Relaxed structures from a DFT study of the Ga vacancy at the threading mixed (a+c) dislocation in GaN (P63mc)

They can include metastable forms and reference structures, such as a clean host or a free molecule. Learned potentials proposed many of the starting structures, and made any amorphous part.

The defect in the dipole's cell (Ga335N336, charge -2, net moment 1 μB), relaxed in r2SCAN:
671
Lattice="19.2073 -19.3712 2.4399 18.9034 19.3712 -3.2153 0 0 10.3674" pbc="T T T"
N 24.871 9.224 -1.854
N 16.954 11.996 -1.872
N 20.173 11.982 -1.75
N 23.344 11.989 -1.776
N 15.471 14.852 -1.826
N 21.727 9.211 -1.746
N 18.723 14.768 -1.668
Ga 13.676 10.168 -1.573
N 21.919 14.758 -1.638
Ga 28.141 7.379 -1.45
N 20.618 17.534 -1.451
N 17.443 17.575 -1.469
Ga 30.212 4.572 -1.281
Ga 16.894 10.116 -1.278
Ga 26.482 10.137 -1.337
Ga 15.334 12.955 -1.332
Ga 23.318 10.153 -1.151
Ga 24.948 12.904 -1.172
Ga 18.563 7.348 -1.117
Ga 24.961 7.417 -1.14
Ga 20.124 10.129 -1.133
Ga 18.571 12.898 -1.132
Ga 21.777 12.903 -1.083
Ga 17.13 4.554 -0.978
Ga 26.738 4.724 -1.035
Ga 21.788 7.384 -1.046
Ga 17.143 15.703 -1.02
Ga 20.39 4.611 -0.865
Ga 23.587 4.643 -0.881
Ga 20.352 15.67 -0.95
Ga 35.3 1.001 -0.685
Ga 28.636 2.093 -0.707
Ga 19.067 18.454 -0.742
Ga 32.162 1.305 -0.627
Ga 16.008 1.721 -0.552
Ga 19.172 1.818 -0.571
Ga 22.339 1.863 -0.58
Ga 25.504 1.913 -0.625
N 32.383 4.853 -0.619
Ga 30.323 -0.531 -0.481
Ga 21.077 -0.929 -0.26
Ga 24.24 -0.887 -0.286
Ga 27.383 -0.802 -0.308
N 7.033 4.644 -0.313
Ga 17.899 -0.999 -0.206
Ga 33.951 3.836 -0.246
N 10.282 4.587 -0.16
Ga 12.854 0.561 -0.121
N 8.832 7.404 -0.095
Ga 26.224 -3.627 0.035
Ga 9.869 0.847 0.009
Ga 3.545 0.92 0.022
Ga 6.714 0.914 0.016
N 31.307 -4.382 0.106
N 10.506 10.218 0.076
Ga 5.405 3.696 0.231
N 12.089 7.354 0.176
Ga 16.794 -3.797 0.328
Ga 29.5 -3.53 0.253
Ga 8.612 3.67 0.296
N 13.564 4.477 0.275
Ga 7.186 6.471 0.422
N 13.721 10.183 0.401
Ga 11.868 3.601 0.497
N 28.035 7.406 0.493
Ga 10.409 6.422 0.596
N 15.335 7.277 0.575
N 26.431 10.16 0.607
N 15.373 12.969 0.636
Ga 31.272 -6.28 0.71
N 12.203 -4.77 0.729
N 16.922 10.12 0.689
Ga 15.395 -6.587 0.827
N 18.584 7.326 0.848
N 24.928 7.411 0.808
Ga 12.069 9.217 0.836
N 20.127 10.131 0.825
N 23.296 10.161 0.8
N 18.575 12.913 0.828
N 24.904 12.935 0.777
N 10.644 -7.443 0.894
N 29.858 4.588 0.864
N 26.628 4.695 0.9
N 21.788 7.371 0.909
N 21.756 12.923 0.871
N 17.128 15.725 0.942
N 33.47 -1.628 0.986
N 17.203 4.498 0.989
Ga 13.645 6.293 0.958
Ga 29.66 6.529 0.981
N 20.321 15.699 1.008
N 20.419 4.58 1.095
N 23.573 4.618 1.073
Ga 28.044 9.232 1.09
Ga 13.688 12.059 1.054
Ga 13.845 -4.054 1.188
Ga 33.117 -3.508 1.227
N 28.646 1.984 1.222
Ga 15.273 9.166 1.174
N 19.033 18.491 1.212
N 7.561 -7.407 1.258
Ga 12.276 -6.582 1.337
N 9.225 -4.668 1.272
N 35.341 1.037 1.273
N 32.212 1.362 1.318
N 25.534 1.871 1.335
Ga 16.929 11.979 1.343
N 30.3 -0.634 1.402
N 16.059 1.593 1.412
N 19.205 1.77 1.389
N 22.368 1.829 1.377
Ga 16.961 6.397 1.429
Ga 26.538 6.528 1.403
Ga 18.515 9.197 1.415
Ga 24.896 9.245 1.383
Ga 15.435 14.803 1.381
Ga 10.706 -9.247 1.52
N 6.159 -4.617 1.499
Ga 28.173 3.793 1.523
Ga 21.729 9.223 1.482
Ga 20.157 11.975 1.474
Ga 23.345 11.989 1.456
N 11.198 -1.981 1.563
N 27.384 -0.873 1.642
Ga 20.212 6.45 1.586
Ga 23.4 6.476 1.571
Ga 18.694 14.744 1.552
Ga 21.898 14.744 1.59
N 8.048 -1.853 1.675
N 4.885 -1.838 1.746
N 14.768 -1.367 1.725
N 21.1 -0.972 1.697
N 24.259 -0.929 1.668
Ga 35.122 -0.846 1.707
Ga 15.766 3.453 1.725
N 34.023 3.899 1.686
Ga 9.169 -6.507 1.792
N 17.925 -1.076 1.755
N 12.843 0.574 1.81
Ga 18.878 3.648 1.801
Ga 22.046 3.695 1.821
Ga 25.18 3.73 1.764
Ga 17.413 17.535 1.754
Ga 20.588 17.511 1.776
Ga 10.83 -3.819 1.851
Ga 32.065 -0.529 1.874
N 19.879 -3.758 2.035
N 23.037 -3.716 1.961
N 26.245 -3.682 1.999
N 3.573 0.94 1.978
N 6.737 0.937 1.97
N 9.883 0.88 1.961
Ga 30.441 1.882 2.019
Ga 33.842 2.032 2.042
N 30.684 4.015 2.045
N 19.847 -14.724 2.143
N 23.028 -14.726 2.089
Ga 7.764 -3.71 2.134
Ga 20.841 0.904 2.124
Ga 24.006 0.946 2.094
Ga 27.206 1.003 2.055
N 21.6 -11.982 2.235
N 24.799 -11.968 2.224
N 23.252 -9.226 2.243
N 21.616 -6.491 2.186
N 24.808 -6.461 2.17
Ga 4.626 -3.697 2.249
N 29.522 -3.596 2.213
Ga 17.712 0.805 2.159
N 5.431 3.719 2.189
N 16.688 -14.664 2.3
N 20.074 -9.249 2.335
N 26.469 -9.196 2.302
N 28.046 -6.403 2.318
N 16.771 -3.883 2.266
Ga 14.663 0.575 2.285
N 8.645 3.699 2.258
N 18.438 -11.971 2.377
N 18.465 -6.54 2.367
Ga 22.734 -1.844 2.413
Ga 25.897 -1.8 2.405
Ga 29.077 -1.678 2.363
Ga 12.877 -1.39 2.411
Ga 9.698 -0.999 2.375
Ga 6.509 -0.931 2.436
N 7.208 6.49 2.383
Ga 19.579 -18.445 2.484
Ga 19.573 -1.894 2.468
Ga 3.333 -0.926 2.467
N 11.913 3.597 2.457
Ga 32.435 4.691 2.515
N 16.917 -9.255 2.588
Ga 16.399 -2.036 2.555
N 10.444 6.44 2.565
Ga 21.426 -15.683 2.683
N 15.283 -11.925 2.671
N 31.336 -6.293 2.687
Ga 21.496 -4.628 2.699
Ga 24.673 -4.587 2.677
Ga 11.553 1.709 2.69
Ga 2.021 1.847 2.696
Ga 5.191 1.85 2.683
Ga 8.369 1.82 2.698
Ga 18.251 -15.667 2.772
Ga 23.194 -12.909 2.819
Ga 23.231 -7.375 2.837
N 15.333 -6.556 2.766
Ga 27.928 -4.505 2.805
N 12.107 9.213 2.809
Ga 20.023 -12.923 2.893
Ga 21.677 -10.158 2.912
Ga 24.859 -10.127 2.89
Ga 20.079 -7.415 2.94
Ga 26.435 -7.329 2.892
Ga 18.388 -4.687 2.865
Ga 7.066 4.616 2.909
N 13.73 6.324 2.933
N 29.52 6.599 2.905
Ga 28.072 -10.108 3.011
N 13.768 -9.229 2.992
N 13.725 -3.78 3.008
N 27.967 9.248 3.038
N 13.715 12.07 3.029
Ga 16.878 -12.891 3.088
Ga 18.527 -10.17 3.081
Ga 29.673 -7.268 3.123
Ga 10.326 4.54 3.058
Ga 8.834 7.384 3.122
N 15.31 9.173 3.148
N 12.149 -11.87 3.186
Ga 16.958 -7.445 3.222
N 33.102 -3.527 3.181
N 12.206 -6.521 3.277
Ga 15.316 -4.72 3.333
Ga 31.326 -4.411 3.323
N 24.86 9.232 3.331
Ga 10.481 10.203 3.288
N 16.955 11.992 3.311
Ga 15.387 -10.155 3.405
N 28.072 3.739 3.448
N 16.993 6.373 3.396
N 26.467 6.487 3.353
Ga 12.072 7.309 3.389
N 18.532 9.192 3.378
N 21.72 9.213 3.437
N 20.172 11.982 3.433
N 23.34 11.993 3.407
N 15.478 14.838 3.353
Ga 13.753 -12.848 3.473
N 10.627 -9.198 3.458
N 20.199 6.425 3.545
N 23.357 6.446 3.524
N 18.724 14.765 3.515
N 21.918 14.759 3.545
N 15.584 3.508 3.625
Ga 13.719 4.436 3.562
Ga 29.617 4.822 3.577
Ga 13.675 10.167 3.611
Ga 13.832 -7.442 3.663
N 9.102 -6.459 3.734
N 35.095 -0.813 3.66
N 25.1 3.685 3.714
N 20.619 17.532 3.733
N 17.443 17.568 3.713
N 10.733 -3.734 3.788
N 32.068 -0.542 3.807
N 18.81 3.617 3.756
N 21.984 3.652 3.775
Ga 15.293 7.284 3.785
Ga 28.047 7.476 3.772
Ga 26.458 10.167 3.847
Ga 12.257 -10.109 3.866
Ga 16.893 10.114 3.906
Ga 15.336 12.947 3.852
Ga 12.348 -4.723 3.975
N 23.941 0.894 4.049
N 27.132 0.978 4.013
N 30.358 1.541 3.965
N 33.857 2.089 3.984
Ga 24.929 7.425 4.043
Ga 23.307 10.158 4.034
Ga 24.94 12.915 4.012
Ga 10.705 -7.414 4.139
N 7.696 -3.661 4.08
N 17.648 0.783 4.106
N 20.784 0.856 4.078
Ga 18.557 7.348 4.067
Ga 21.774 7.387 4.139
Ga 20.119 10.131 4.051
Ga 18.57 12.896 4.052
Ga 21.774 12.905 4.101
N 4.578 -3.661 4.201
Ga 33.441 -1.723 4.187
N 14.633 0.558 4.218
Ga 17.121 4.554 4.205
Ga 26.639 4.718 4.195
Ga 17.145 15.698 4.165
Ga 20.351 15.67 4.234
N 28.996 -1.728 4.314
N 12.826 -1.314 4.348
N 9.637 -0.952 4.335
Ga 20.373 4.611 4.321
Ga 23.539 4.647 4.312
N 19.61 -18.418 4.441
N 19.522 -1.943 4.422
N 22.684 -1.893 4.367
N 25.849 -1.847 4.36
N 3.287 -0.888 4.422
N 6.452 -0.888 4.391
Ga 19.067 18.451 4.441
Ga 7.587 -7.4 4.493
Ga 9.253 -4.687 4.515
N 16.398 -2.109 4.506
Ga 35.333 0.977 4.506
Ga 25.495 1.909 4.55
Ga 28.605 2.139 4.492
N 32.443 4.718 4.547
N 21.45 -15.659 4.637
N 24.647 -4.617 4.637
Ga 32.248 1.258 4.553
Ga 16.005 1.722 4.632
N 11.486 1.78 4.649
Ga 19.169 1.817 4.612
N 1.983 1.885 4.65
N 5.15 1.888 4.638
Ga 22.335 1.861 4.602
N 18.277 -15.632 4.722
N 21.448 -4.665 4.651
Ga 6.152 -4.629 4.733
Ga 30.319 -0.446 4.679
N 8.325 1.864 4.655
N 20.025 -12.901 4.843
N 23.206 -12.891 4.774
N 24.866 -10.12 4.848
N 23.213 -7.387 4.792
N 18.316 -4.74 4.811
N 27.922 -4.535 4.775
Ga 11.149 -2.06 4.795
N 21.667 -10.152 4.863
N 20.039 -7.43 4.887
N 26.442 -7.337 4.857
Ga 8.019 -1.881 4.901
Ga 21.076 -0.931 4.924
Ga 24.239 -0.891 4.898
Ga 27.379 -0.806 4.876
Ga 34.101 3.808 4.881
N 7.036 4.645 4.87
N 16.87 -12.851 5.031
N 18.501 -10.162 5.025
N 28.095 -10.106 4.978
Ga 4.857 -1.857 4.973
Ga 14.74 -1.274 4.963
Ga 17.899 -0.999 4.977
N 10.281 4.588 5.023
N 29.707 -7.28 5.097
Ga 12.853 0.561 5.062
N 8.833 7.407 5.089
Ga 18.069 -17.499 5.188
N 16.894 -7.47 5.165
Ga 23.017 -3.68 5.188
Ga 26.22 -3.628 5.222
Ga 9.87 0.847 5.193
Ga 3.55 0.917 5.206
Ga 6.716 0.913 5.199
Ga 23.066 -14.753 5.316
N 15.339 -10.157 5.347
N 15.204 -4.805 5.271
N 31.308 -4.39 5.28
Ga 19.867 -3.715 5.268
N 10.507 10.222 5.26
Ga 19.897 -14.757 5.372
N 13.7 -12.81 5.432
Ga 24.816 -11.977 5.449
Ga 21.619 -6.465 5.418
Ga 24.797 -6.431 5.396
Ga 29.503 -3.536 5.425
Ga 5.41 3.696 5.415
N 12.088 7.356 5.36
Ga 16.763 -14.698 5.518
Ga 21.631 -11.995 5.467
Ga 23.261 -9.218 5.472
Ga 26.464 -9.188 5.524
Ga 28.021 -6.368 5.538
Ga 16.795 -3.796 5.511
Ga 8.613 3.671 5.48
N 13.557 4.481 5.455
N 29.568 4.815 5.503
Ga 18.486 -11.994 5.612
Ga 20.102 -9.244 5.571
N 13.762 -7.466 5.603
Ga 18.489 -6.514 5.607
Ga 7.189 6.472 5.605
N 13.721 10.184 5.585
Ga 11.867 3.602 5.682
N 28.023 7.463 5.713
N 12.192 -10.107 5.805
Ga 16.965 -9.275 5.828
Ga 31.188 3.992 5.789
Ga 10.409 6.423 5.78
N 15.335 7.277 5.759
N 26.424 10.177 5.794
N 15.376 12.969 5.821
Ga 15.351 -11.989 5.904
Ga 31.272 -6.282 5.892
N 12.204 -4.762 5.914
N 16.922 10.119 5.873
Ga 15.395 -6.582 6.011
N 18.583 7.326 6.032
N 24.923 7.414 5.988
Ga 12.069 9.219 6.02
N 20.127 10.131 6.009
N 23.294 10.163 5.984
N 18.575 12.914 6.013
N 24.901 12.941 5.962
N 10.639 -7.424 6.079
N 33.475 -1.668 6.149
N 26.685 4.684 6.141
Ga 13.645 6.293 6.142
N 21.787 7.372 6.094
N 21.755 12.924 6.055
N 17.129 15.728 6.127
Ga 13.839 -9.259 6.235
N 17.203 4.498 6.173
Ga 29.654 6.58 6.166
Ga 13.69 12.06 6.238
N 20.321 15.701 6.192
N 20.421 4.58 6.28
N 23.579 4.622 6.263
Ga 28.039 9.271 6.296
Ga 12.258 -11.896 6.437
N 7.552 -7.387 6.438
Ga 13.847 -4.047 6.373
Ga 33.122 -3.539 6.407
N 28.661 2.073 6.44
Ga 15.273 9.166 6.358
N 19.033 18.494 6.396
Ga 12.275 -6.574 6.52
N 9.223 -4.66 6.456
N 35.355 1.025 6.461
N 32.276 1.288 6.469
N 25.523 1.875 6.504
Ga 16.93 11.979 6.527
N 30.289 -0.5 6.601
N 16.059 1.592 6.595
N 19.205 1.77 6.573
N 22.367 1.83 6.559
Ga 16.962 6.396 6.613
Ga 26.536 6.536 6.585
Ga 18.515 9.197 6.6
Ga 24.895 9.247 6.568
Ga 23.344 11.99 6.641
Ga 15.439 14.804 6.569
Ga 10.688 -9.226 6.7
N 6.156 -4.609 6.682
N 11.198 -1.978 6.747
Ga 21.729 9.224 6.667
Ga 20.157 11.975 6.659
Ga 18.694 14.746 6.736
N 27.385 -0.839 6.821
Ga 28.348 3.92 6.821
N 34.139 3.872 6.818
Ga 20.212 6.45 6.771
Ga 23.402 6.479 6.761
Ga 21.898 14.745 6.774
N 4.884 -1.835 6.93
N 8.047 -1.849 6.859
N 14.767 -1.369 6.909
N 17.925 -1.077 6.939
N 21.101 -0.971 6.881
N 24.26 -0.924 6.852
Ga 35.124 -0.853 6.89
Ga 15.768 3.452 6.914
Ga 25.203 3.734 6.94
Ga 17.414 17.543 6.939
Ga 9.164 -6.497 6.976
Ga 10.83 -3.815 7.035
N 12.843 0.575 6.994
Ga 18.881 3.647 6.986
Ga 22.053 3.696 7.007
Ga 20.588 17.514 6.96
N 18.039 -17.457 7.141
N 23.039 -3.713 7.145
Ga 32.107 -0.59 7.05
N 9.883 0.881 7.145
N 19.88 -3.759 7.219
N 26.249 -3.666 7.184
N 3.576 0.94 7.162
N 6.738 0.938 7.154
Ga 27.194 1.047 7.219
Ga 30.416 1.538 7.239
Ga 33.841 2.031 7.241
N 19.869 -14.722 7.322
N 23.036 -14.725 7.271
Ga 7.762 -3.706 7.318
Ga 17.712 0.804 7.343
Ga 20.841 0.905 7.307
Ga 24.005 0.951 7.278
N 21.606 -11.98 7.418
N 24.803 -11.965 7.407
N 23.255 -9.223 7.427
N 21.618 -6.489 7.37
N 24.811 -6.455 7.354
N 16.772 -3.884 7.449
Ga 4.624 -3.693 7.433
N 29.527 -3.552 7.371
N 5.437 3.719 7.373
N 8.647 3.699 7.442
N 16.752 -14.649 7.457
N 20.078 -9.247 7.518
N 26.472 -9.19 7.486
N 28.052 -6.386 7.503
Ga 29.067 -1.645 7.537
Ga 14.663 0.575 7.469
N 18.451 -11.968 7.558
N 18.466 -6.542 7.551
Ga 22.736 -1.842 7.596
Ga 25.902 -1.783 7.59
Ga 12.876 -1.387 7.595
Ga 9.697 -0.998 7.559
Ga 6.508 -0.93 7.619
N 11.913 3.596 7.641
N 31.157 3.618 7.601
N 7.211 6.491 7.566
Ga 19.592 -18.451 7.669
Ga 16.399 -2.037 7.739
Ga 19.574 -1.894 7.651
Ga 3.332 -0.925 7.651
N 10.446 6.44 7.748
N 15.301 -11.949 7.847
N 16.918 -9.262 7.771
Ga 21.441 -15.684 7.866
N 15.336 -6.558 7.949
N 31.337 -6.286 7.872
Ga 21.498 -4.626 7.883
Ga 24.678 -4.58 7.86
Ga 11.554 1.71 7.874
Ga 2.024 1.847 7.88
Ga 8.37 1.821 7.881
Ga 5.193 1.85 7.867
Ga 32.716 4.702 7.878
Ga 18.292 -15.67 7.95
Ga 23.199 -12.908 8.003
Ga 23.234 -7.371 8.02
Ga 18.389 -4.688 8.049
Ga 27.941 -4.481 7.986
N 12.109 9.214 7.993
Ga 20.034 -12.922 8.076
Ga 21.681 -10.156 8.095
Ga 24.862 -10.123 8.073
Ga 20.082 -7.414 8.124
Ga 26.44 -7.32 8.076
Ga 7.068 4.616 8.093
N 13.733 6.324 8.118
N 29.635 6.389 8.122
Ga 28.073 -10.106 8.195
N 13.778 -9.231 8.175
N 13.728 -3.781 8.194
Ga 10.328 4.54 8.241
N 28 9.197 8.236
N 13.715 12.073 8.212
Ga 16.907 -12.891 8.279
Ga 18.534 -10.169 8.264
Ga 29.674 -7.262 8.308
Ga 8.836 7.385 8.305
N 15.311 9.174 8.332
N 12.182 -11.879 8.372
Ga 16.959 -7.449 8.405
N 33.112 -3.531 8.363
N 12.212 -6.522 8.46
Ga 15.317 -4.723 8.517
Ga 31.349 -4.41 8.522
N 26.497 6.485 8.521
Ga 10.482 10.203 8.472
Ga 13.789 -12.85 8.636
Ga 15.392 -10.164 8.586
N 10.637 -9.199 8.64
N 16.998 6.373 8.58
Ga 12.073 7.309 8.573
N 18.535 9.193 8.562
Ga 13.727 4.435 8.748
N 20.209 6.425 8.729
N 23.379 6.446 8.711
Ga 13.837 -7.445 8.847
N 35.099 -0.805 8.843
N 15.594 3.506 8.815
N 28.374 3.864 8.799
N 9.105 -6.459 8.919
N 18.823 3.618 8.941
N 25.175 3.688 8.886
Ga 12.27 -10.109 9.048
N 10.735 -3.734 8.972
N 32.079 -0.561 8.982
N 22.014 3.657 8.961
Ga 15.297 7.285 8.969
Ga 12.35 -4.723 9.159
N 23.945 0.904 9.235
N 27.121 0.995 9.176
N 30.289 1.335 9.16
N 33.803 2.104 9.187
Ga 10.711 -7.413 9.322
N 7.697 -3.66 9.264
N 17.651 0.783 9.29
N 20.788 0.86 9.261
N 4.577 -3.657 9.385
Ga 33.456 -1.709 9.392
N 14.634 0.558 9.401
N 25.847 -1.84 9.543
N 28.964 -1.765 9.48
N 12.826 -1.314 9.531
N 9.638 -0.952 9.519
N 19.618 -18.423 9.624
N 19.523 -1.941 9.605
N 22.684 -1.89 9.55
N 3.286 -0.886 9.606
N 6.452 -0.887 9.576
Ga 7.584 -7.389 9.682
Ga 9.255 -4.686 9.699
N 16.398 -2.109 9.69
N 21.465 -15.661 9.82
N 21.45 -4.663 9.835
N 24.648 -4.615 9.82
N 11.487 1.78 9.833
N 1.976 1.887 9.834
N 5.147 1.888 9.822
N 8.324 1.864 9.839
N 18.319 -15.64 9.901
Ga 6.151 -4.625 9.918
N 20.037 -12.901 10.026
N 23.211 -12.891 9.958
N 21.671 -10.15 10.046
N 24.868 -10.12 10.031
N 23.215 -7.385 9.975
N 26.442 -7.337 10.039
N 18.317 -4.739 9.994
N 27.926 -4.538 9.958
Ga 11.149 -2.06 9.979
N 20.041 -7.428 10.071
Ga 8.019 -1.88 10.085
Ga 14.74 -1.274 10.147
N 16.896 -12.857 10.221
N 18.507 -10.159 10.209
N 28.097 -10.105 10.161
Ga 4.856 -1.855 10.158
N 16.897 -7.468 10.347
N 29.709 -7.28 10.281
Ga 18.076 -17.503 10.371
Ga 23.018 -3.678 10.371
Ga 23.074 -14.752 10.501
N 15.351 -10.154 10.526
N 15.204 -4.809 10.454
Ga 19.868 -3.713 10.451
Ga 19.918 -14.757 10.56
N 13.759 -12.829 10.564
Ga 24.819 -11.977 10.633
Ga 21.62 -6.463 10.602
Ga 24.799 -6.429 10.579
Ga 16.822 -14.707 10.719
Ga 21.638 -11.993 10.651
Ga 23.264 -9.216 10.656
Ga 26.464 -9.188 10.708
Ga 28.021 -6.369 10.72
Ga 18.502 -11.99 10.8
Ga 20.106 -9.241 10.755
N 13.763 -7.476 10.787
Ga 18.491 -6.511 10.791
N 12.204 -10.142 10.986
Ga 16.972 -9.271 11.013
Ga 15.376 -11.979 11.093
Ga 13.842 -9.271 11.42
Ga 12.291 -11.947 11.605
N 18.022 -17.453 12.324
